Relaxed structures from a DFT study of Cu on Ga's site next to interstitial H in GaAs (F-43m)

They can include metastable forms and reference structures, such as a clean host or a free molecule. Learned potentials proposed many of the starting structures, and made any amorphous part.

A periodic cell (As128CuGa127H, net moment 1 μB), relaxed in r2SCAN:
257
Lattice="-11.3358 11.3358 11.3358 11.3358 -11.3358 11.3358 11.3358 11.3358 -11.3358" pbc="T T T"
As 7.086 7.085 -7.086
As 9.92 9.918 -7.089
Ga 5.671 5.668 -5.665
Ga 11.338 5.668 -5.67
Ga 8.503 8.503 -5.67
Ga 5.667 11.336 -5.668
Ga 8.48 14.168 -5.649
As 12.754 4.251 -4.252
As 9.925 7.088 -4.255
As 7.088 9.923 -4.254
As 4.25 18.419 -4.251
As 4.255 7.082 -4.244
As 4.25 12.752 -4.25
As 7.072 15.588 -4.239
Ga 11.335 2.835 -2.834
Ga 17.003 2.833 -2.832
Ga 5.68 2.866 -2.834
Ga 2.864 5.641 -2.81
Ga 8.506 5.673 -2.839
Ga 14.168 5.67 -2.836
Ga 5.673 8.505 -2.836
Ga 11.339 8.504 -2.836
Ga 2.834 11.336 -2.832
Ga 8.505 11.337 -2.835
Ga 5.661 14.168 -2.826
Ga 2.832 17.004 -2.834
As 12.752 1.419 -1.413
As 18.421 1.416 -1.417
As 4.297 4.246 -1.392
As 9.919 4.252 -1.419
As 15.586 4.252 -1.418
As 1.428 7.082 -1.42
As 7.108 7.108 -1.421
As 12.754 7.087 -1.418
As 4.251 9.918 -1.417
As 9.93 9.929 -1.419
As 7.086 12.753 -1.417
As 4.248 15.587 -1.413
Cu 3.103 2.564 -0.357
Ga 5.668 0 0.008
Ga 11.335 -0.003 0.002
Ga 17.003 -0.002 0
Ga 8.499 2.83 -0.007
Ga 14.168 2.835 0.001
Ga 19.834 2.835 0.005
Ga 5.693 5.678 -0.027
Ga 11.335 5.668 -0.002
Ga 2.833 8.505 0.005
Ga 8.517 8.515 -0.002
Ga 5.669 11.336 0
Ga 2.833 14.171 0.001
H 2.124 3.543 0.707
As 12.754 -1.421 1.419
As 4.241 1.427 1.366
As 9.919 1.416 1.416
As 15.586 1.416 1.417
As 21.252 1.403 1.406
As 12.752 4.25 1.415
As 7.09 4.255 1.409
As 18.415 4.252 1.417
As 4.264 7.087 1.406
As 9.922 7.088 1.416
As 1.415 9.924 1.417
As 7.089 9.922 1.416
As -1.42 12.754 1.418
As 4.252 12.753 1.417
As 1.418 15.587 1.415
As 1.412 21.249 1.409
As 1.238 4.429 1.595
Ga 5.667 -2.832 2.831
Ga 11.337 -2.838 2.838
Ga 17.002 -2.836 2.834
Ga 2.845 0.016 2.787
Ga 8.499 0 2.831
Ga 14.169 -0.002 2.835
Ga 19.834 -0.004 2.831
Ga 5.651 2.823 2.787
Ga 11.335 2.832 2.832
Ga 17.001 2.833 2.835
Ga 8.504 5.668 2.829
Ga 14.169 5.664 2.83
Ga -0.006 8.517 2.838
Ga 5.671 8.505 2.831
Ga 11.338 8.502 2.833
Ga 2.835 11.338 2.835
Ga 8.504 11.337 2.834
Ga 0.003 14.17 2.83
Ga 5.669 14.17 2.835
Ga -2.834 17.001 2.833
Ga 2.835 17.004 2.832
Ga 0 19.835 2.829
Ga -0.064 2.804 2.889
Ga 2.864 5.731 2.889
As 4.247 -1.41 4.238
As 1.425 1.409 4.242
As 7.078 1.42 4.238
As 4.258 4.243 4.242
As 9.919 4.249 4.248
As 7.085 7.084 4.247
As 12.752 7.077 4.244
As 9.918 9.917 4.25
As -1.41 15.587 4.244
As 1.418 18.42 4.248
As 7.086 -4.252 4.251
As 12.755 -4.257 4.26
As 9.92 -1.418 4.251
As 15.586 -1.42 4.253
As 12.753 1.416 4.251
As 18.418 1.416 4.25
As 15.585 4.25 4.251
As -1.451 4.258 4.279
As 1.41 7.118 4.279
As -1.423 9.926 4.256
As 4.252 9.921 4.25
As -4.254 12.754 4.257
As 1.417 12.754 4.251
As 7.087 12.753 4.253
As 4.251 15.586 4.251
Ga 5.667 -5.668 5.667
Ga 11.344 -5.677 5.684
Ga 2.833 -2.829 5.659
Ga 8.502 -2.834 5.668
Ga 14.171 -2.837 5.673
Ga 0.002 -0.001 5.662
Ga 5.664 0.003 5.656
Ga 11.335 0.001 5.667
Ga 2.83 2.837 5.66
Ga 8.497 2.835 5.659
Ga 14.169 2.833 5.668
Ga -0.004 5.672 5.676
Ga 5.669 5.666 5.662
Ga 11.335 5.665 5.666
Ga 16.999 5.667 5.671
Ga -2.838 8.505 5.671
Ga 2.835 8.523 5.687
Ga 8.501 8.5 5.666
Ga 14.168 8.491 5.66
Ga -5.675 11.343 5.681
Ga 0 11.34 5.671
Ga 5.668 11.337 5.668
Ga 11.335 11.332 5.67
Ga -2.823 14.171 5.66
Ga 2.834 14.17 5.668
As 7.084 -7.086 7.085
As 12.765 -7.098 7.107
As 9.921 -4.254 7.089
As 4.25 -4.248 7.08
As 1.419 -1.415 7.081
As 7.082 -1.415 7.08
As 12.753 -1.417 7.085
As -1.416 1.417 7.082
As 4.249 1.418 7.078
As 9.916 1.417 7.08
As 7.083 4.248 7.081
As 12.752 4.25 7.084
As 1.416 4.251 7.083
As -1.421 7.088 7.089
As 4.25 7.083 7.082
As 9.915 7.078 7.081
As -4.252 9.919 7.088
As 1.415 9.931 7.097
As 7.081 9.916 7.082
As 12.749 9.897 7.068
As 9.921 12.748 7.092
As -7.084 12.751 7.107
As -1.416 12.753 7.085
As 4.251 12.753 7.086
As -4.23 15.59 7.068
Ga 8.501 -5.671 8.502
Ga 5.665 -2.832 8.498
Ga 11.338 -2.834 8.502
Ga 2.835 0.002 8.498
Ga 8.499 0.002 8.498
Ga 0 2.833 8.5
Ga 5.665 2.833 8.498
Ga 11.333 2.835 8.5
Ga -2.835 5.667 8.505
Ga 2.834 5.667 8.5
Ga 8.499 5.664 8.5
Ga -5.67 8.502 8.504
Ga 0.001 8.502 8.505
Ga 5.666 8.498 8.501
Ga 11.331 8.497 8.497
Ga -2.834 11.337 8.504
Ga 2.835 11.342 8.509
Ga 8.499 11.33 8.5
As 9.921 -7.097 9.916
As 7.083 -4.249 9.917
As 4.25 -1.415 9.917
As 9.917 -1.416 9.917
As 1.42 1.42 9.917
As 7.082 1.418 9.917
As 12.751 1.417 9.918
As -1.416 4.249 9.919
As 4.248 4.247 9.917
As 9.917 4.25 9.918
As -4.25 7.082 9.92
As 1.418 7.083 9.919
As 7.075 7.074 9.917
As 12.751 7.084 9.917
As -7.083 9.918 9.913
As -1.415 9.917 9.92
As 4.25 9.917 9.919
As 9.895 9.895 9.915
As -9.914 12.706 9.944
As -4.25 12.75 9.913
Ga 5.664 -5.664 11.335
Ga 11.272 -5.605 11.309
Ga 2.833 -2.832 11.336
Ga 8.477 -2.81 11.334
Ga 0.006 0.005 11.337
Ga 5.658 0.009 11.335
Ga 11.332 0.003 11.335
Ga -2.832 2.833 11.337
Ga 2.832 2.835 11.336
Ga 8.499 2.834 11.336
Ga -5.666 5.668 11.338
Ga 0.003 5.664 11.336
Ga 5.662 5.661 11.337
Ga 11.335 5.668 11.334
Ga -8.498 8.504 11.329
Ga -2.828 8.495 11.334
Ga 2.835 8.499 11.337
Ga 8.488 8.487 11.334
Ga 11.325 11.31 11.308
As 4.249 -4.249 12.753
As 9.884 -4.217 12.761
As 1.418 -1.415 12.754
As 7.07 -1.403 12.756
As -1.414 1.418 12.755
As 4.246 1.422 12.757
As -4.248 4.249 12.755
As 1.417 4.25 12.756
As 7.082 4.249 12.754
As -7.085 7.084 12.751
As -1.412 7.079 12.756
As 4.249 7.081 12.755
As 9.916 7.081 12.751
As -4.241 9.908 12.751
As 7.081 9.914 12.752
Ga 8.486 -5.663 14.174
Ga 5.661 -2.828 14.173
Ga 2.833 0.001 14.175
Ga 8.496 0.006 14.173
Ga 0.003 2.832 14.175
Ga 5.667 2.835 14.175
Ga -2.83 5.666 14.174
Ga 2.836 5.664 14.175
As 7.077 -4.246 15.592
As 4.249 -1.414 15.592
As 1.418 1.417 15.594
As -1.412 4.248 15.595
As 4.251 4.249 15.594
Ga -2.831 2.832 17.009
Ga 2.842 2.825 17.018
Ga 2.801 -0.013 19.837
Ga 0.027 2.803 19.862

A periodic cell (As128CuGa127H, charge -1), relaxed in r2SCAN:
257
Lattice="-11.3358 11.3358 11.3358 11.3358 -11.3358 11.3358 11.3358 11.3358 -11.3358" pbc="T T T"
Ga 11.337 8.509 -8.509
As 12.752 7.087 -7.086
As 9.92 9.924 -7.09
As 7.088 12.755 -7.088
Ga 5.672 5.674 -5.667
Ga 11.336 5.67 -5.67
Ga 17.007 5.662 -5.663
Ga 8.505 8.507 -5.673
Ga 5.671 11.34 -5.672
Ga 14.169 8.483 -5.649
As 12.751 4.251 -4.25
As 9.921 7.088 -4.254
As 7.087 9.923 -4.254
As 4.25 12.752 -4.251
As 15.589 7.073 -4.238
As 7.078 15.588 -4.246
Ga 11.331 2.836 -2.832
Ga 5.639 2.882 -2.829
Ga 2.878 5.659 -2.825
Ga 8.498 5.674 -2.84
Ga 14.169 5.66 -2.826
Ga 5.672 8.501 -2.84
Ga 11.336 8.505 -2.835
Ga 2.836 11.331 -2.834
Ga 8.503 11.339 -2.837
Ga 5.664 14.17 -2.831
Ga 2.832 17.008 -2.833
As 1.427 1.432 -1.406
As 7.076 1.432 -1.43
As 12.75 1.419 -1.415
As 18.426 1.418 -1.418
As 4.235 4.24 -1.406
As 15.589 4.247 -1.413
As 9.912 4.252 -1.418
As 1.418 7.066 -1.415
As 7.094 7.095 -1.418
As 12.751 7.084 -1.416
As 4.25 9.913 -1.418
As 9.923 9.925 -1.418
As 1.42 12.75 -1.413
As 7.083 12.752 -1.417
As 4.248 15.589 -1.415
As 1.416 18.427 -1.418
Cu 2.539 3.128 -0.294
Ga 11.334 -0.001 0.001
Ga 17.008 0.002 -0.003
Ga 8.493 2.832 0.002
Ga 14.17 2.833 0.001
Ga 0.008 5.659 0.045
Ga 5.639 5.663 -0.047
Ga 11.33 5.667 -0.002
Ga 2.828 8.487 -0.005
Ga 8.504 8.507 -0.007
Ga 0 11.331 0.003
Ga 5.665 11.331 -0.003
Ga 2.834 14.169 0.001
Ga 0.001 17.008 -0.002
H 3.531 2.137 0.698
As 12.753 -1.417 1.417
As 18.423 -1.414 1.415
As -1.406 1.423 1.412
As 9.918 1.417 1.417
As 15.589 1.419 1.415
As 1.427 4.24 1.402
As 12.75 4.249 1.415
As 7.076 4.264 1.402
As 4.245 7.073 1.412
As 9.916 7.086 1.414
As 1.415 9.913 1.417
As 7.081 9.916 1.415
As 4.248 12.75 1.415
As -1.418 12.752 1.417
As 1.418 15.588 1.415
As 1.403 21.263 1.402
As 4.421 1.246 1.588
Ga 11.341 -2.839 2.838
Ga 17.007 -2.829 2.83
Ga 8.511 -0.004 2.838
Ga 14.172 0.004 2.83
Ga 19.847 0.012 2.822
Ga 11.334 2.834 2.835
Ga 17.008 2.838 2.832
Ga 0.004 2.882 2.806
Ga -2.834 5.674 2.838
Ga 2.786 5.663 2.806
Ga 8.494 5.666 2.827
Ga 14.169 5.665 2.831
Ga -0.007 8.501 2.838
Ga 5.655 8.492 2.822
Ga 11.332 8.5 2.831
Ga -2.839 11.34 2.838
Ga 2.83 11.331 2.832
Ga 8.497 11.332 2.83
Ga 0.002 14.17 2.831
Ga 5.663 14.167 2.83
Ga -2.833 17.007 2.831
Ga 2.834 17.005 2.835
Ga 2.802 -0.052 2.886
Ga 5.719 2.865 2.886
As 18.423 -4.247 4.246
As 15.588 -1.41 4.244
As 1.403 1.432 4.242
As 4.235 4.264 4.242
As 9.916 4.251 4.249
As 15.587 4.251 4.25
As 7.079 7.083 4.246
As 12.751 7.08 4.245
As 4.248 9.916 4.248
As 9.914 9.916 4.246
As 1.416 12.752 4.25
As 7.077 12.751 4.244
As -1.413 15.588 4.245
As 7.089 -4.256 4.256
As 12.754 -4.253 4.256
As 4.254 -1.445 4.279
As 9.924 -1.422 4.256
As 7.113 1.413 4.279
As 12.753 1.417 4.251
As -1.428 4.252 4.261
As 1.415 7.095 4.261
As -1.421 9.923 4.254
As -4.254 12.755 4.254
As 4.25 15.586 4.251
Ga 11.347 -5.68 5.682
Ga 8.508 -2.841 5.675
Ga 14.175 -2.827 5.661
Ga 0.001 0.007 5.661
Ga 5.671 -0.004 5.678
Ga 11.341 -0.003 5.673
Ga -2.84 2.841 5.671
Ga 2.835 2.832 5.66
Ga 8.52 2.834 5.687
Ga 14.17 2.835 5.668
Ga -5.671 5.671 5.67
Ga -0.007 5.674 5.664
Ga 5.66 5.666 5.661
Ga 11.334 5.667 5.665
Ga -2.84 8.507 5.671
Ga 2.826 8.507 5.671
Ga 8.496 8.499 5.663
Ga 14.162 8.499 5.663
Ga -0.003 11.339 5.67
Ga 5.663 11.332 5.663
Ga 11.329 11.331 5.669
Ga -2.832 14.177 5.663
Ga 2.832 14.169 5.668
Ga 8.494 14.164 5.661
As 7.089 -7.086 7.088
As 12.754 -7.086 7.104
As 9.923 -4.256 7.09
As 15.587 -4.237 7.071
As 1.416 -1.415 7.083
As 7.089 -1.422 7.091
As 12.754 -1.422 7.088
As -1.419 1.42 7.083
As 4.25 1.417 7.085
As 9.931 1.414 7.097
As 1.416 4.252 7.079
As 7.083 4.251 7.083
As 12.753 4.252 7.086
As -1.421 7.088 7.088
As 4.247 7.086 7.083
As 9.915 7.082 7.082
As -4.257 9.924 7.086
As 1.415 9.925 7.09
As 7.08 9.916 7.081
As 12.751 9.909 7.075
As -7.091 12.758 7.097
As -1.42 12.756 7.084
As 4.251 12.753 7.085
As 9.904 12.752 7.071
As -4.242 15.588 7.075
Ga 8.515 -5.68 8.514
Ga 5.671 -2.839 8.508
Ga 11.347 -2.848 8.514
Ga 2.834 -0.001 8.501
Ga 8.506 -0.003 8.508
Ga 0.001 2.836 8.497
Ga 5.668 2.834 8.501
Ga 11.343 2.834 8.51
Ga -2.837 5.67 8.503
Ga 2.832 5.667 8.497
Ga 8.498 5.667 8.5
Ga -5.676 8.509 8.504
Ga -0.002 8.505 8.503
Ga 5.665 8.5 8.499
Ga 11.329 8.505 8.496
Ga -2.841 11.343 8.504
Ga 2.833 11.339 8.505
Ga 8.502 11.331 8.496
Ga 5.672 14.167 8.502
As 9.937 -7.086 9.921
As 7.089 -4.253 9.92
As 4.25 -1.417 9.92
As 9.921 -1.422 9.92
As 1.418 1.419 9.917
As 7.085 1.417 9.92
As 4.248 4.249 9.917
As -1.417 4.251 9.918
As 9.919 4.252 9.919
As -4.253 7.087 9.919
As 1.417 7.084 9.918
As 7.078 7.08 9.918
As -7.101 9.928 9.906
As -1.419 9.921 9.919
As 4.251 9.92 9.919
As 9.908 9.909 9.918
Ga 8.516 -8.497 11.331
Ga 5.672 -5.668 11.339
Ga 2.832 -2.834 11.337
Ga 8.494 -2.827 11.342
Ga 0.002 0.004 11.335
Ga 5.663 0.004 11.338
Ga -2.834 2.833 11.335
Ga 2.834 2.833 11.337
Ga 8.502 2.835 11.337
Ga -5.668 5.669 11.336
Ga 0.007 5.66 11.336
Ga 5.664 5.665 11.335
Ga -8.5 8.51 11.338
Ga -2.815 8.483 11.336
Ga 2.834 8.502 11.335
Ga 8.496 8.499 11.329
Ga -5.617 11.284 11.305
As 7.09 -7.084 12.752
As 4.251 -4.251 12.753
As 9.904 -4.237 12.754
As 1.416 -1.416 12.754
As 7.077 -1.41 12.755
As -1.418 1.417 12.753
As 4.248 1.419 12.756
As 1.42 4.247 12.756
As -4.251 4.25 12.753
As 7.083 4.251 12.754
As -7.086 7.085 12.753
As -1.405 7.072 12.756
As 4.25 7.085 12.753
As 9.917 7.087 12.75
As -4.223 9.891 12.757
Ga 5.663 -2.829 14.173
Ga 2.83 0.002 14.175
Ga 0 2.831 14.175
Ga 5.665 2.838 14.175
Ga -2.83 5.662 14.173
Ga 2.836 5.668 14.175
Ga -5.665 8.492 14.174
As 7.08 -4.247 15.59
As 4.248 -1.414 15.59
As 1.415 1.418 15.593
As -1.415 4.249 15.592
As 4.25 4.252 15.593
Ga 5.655 0.012 17.014
Ga 2.828 2.839 17.019
As 4.247 -4.249 18.42
Ga 2.786 0.028 19.843
Ga 0.008 2.789 19.847
Ga 0.004 0.028 22.624
